Relaxed structures: Fm-3m BaTe(100) on P213 RuGe(100)

1 cell of BaTe(100) on 1 of RuGe(100), with [01-1] along [010]; the film is strained by −2.5% and −2.5% in the plane and +0.7% along its normal. The learned potential PET-MAD placed the film on the substrate, for up to three pairs of terminations. DFT then relaxed up to 6 Å on each side of the interface, with the rest of the substrate held and the rest of the film rigid, and the same atoms of each slab alone.

The interface (6 Ba, 20 Ge, 20 Ru and 6 Te atoms), relaxed in r2SCAN+rVV10:
52
Lattice="4.8428 0 0 0 4.8428 0 0 0 56" pbc="T T F"
Ge 0.853 3.149 6.579
Ru 1.576 0.739 6.678
Ge 3.991 0.745 7.304
Ru 3.17 3.103 7.563
Ru 0.627 4.194 8.883
Ge 1.654 1.68 8.969
Ge 3.212 4.062 9.831
Ru 4.229 1.804 9.991
Ru 1.807 0.633 11.222
Ge 0.792 3.213 11.406
Ge 4.051 0.792 12.243
Ru 3.042 3.042 12.414
Ru 0.621 4.222 13.656
Ge 1.629 1.629 13.827
Ge 3.213 4.051 14.665
Ru 4.222 1.8 14.836
Ru 1.8 0.621 16.078
Ge 0.792 3.213 16.249
Ge 4.051 0.792 17.086
Ru 3.042 3.042 17.257
Ru 0.621 4.222 18.499
Ge 1.629 1.629 18.67
Ge 3.213 4.051 19.508
Ru 4.222 1.8 19.679
Ru 1.8 0.621 20.921
Ge 0.792 3.213 21.091
Ge 4.051 0.792 21.929
Ru 3.042 3.042 22.1
Ru 0.621 4.222 23.342
Ge 1.629 1.629 23.513
Ge 3.212 4.058 24.362
Ru 4.222 1.79 24.513
Ru 1.801 0.632 25.747
Ge 0.758 3.222 25.924
Ge 4.039 0.807 26.837
Ru 3.022 3.072 26.839
Ru 0.752 4.242 28.158
Ge 1.54 1.757 28.517
Ge 3.251 4.167 29.068
Ru 3.969 1.794 29.298
Ba 1.165 4.055 31.72
Te 3.639 1.631 31.979
Te 1.235 4.06 35.335
Ba 3.655 1.639 35.389
Te 3.66 1.638 38.881
Ba 1.238 4.059 38.881
Ba 3.66 1.638 42.417
Te 1.238 4.059 42.417
Te 3.665 1.645 45.935
Ba 1.243 4.065 45.956
Ba 3.666 1.642 49.378
Te 1.244 4.065 49.46

The strained slab of Fm-3m BaTe(100) alone (6 Ba and 6 Te atoms), relaxed in r2SCAN+rVV10:
12
Lattice="4.8428 0 0 0 4.8428 0 0 0 30.72" pbc="T T F"
Te 3.655 1.632 6.548
Ba 1.235 4.052 6.632
Ba 3.653 1.631 10.053
Te 1.231 4.053 10.078
Te 3.651 1.627 13.594
Ba 1.229 4.048 13.594
Ba 3.651 1.627 17.129
Te 1.229 4.048 17.129
Te 3.656 1.634 20.647
Ba 1.234 4.053 20.668
Ba 3.657 1.631 24.09
Te 1.235 4.054 24.172
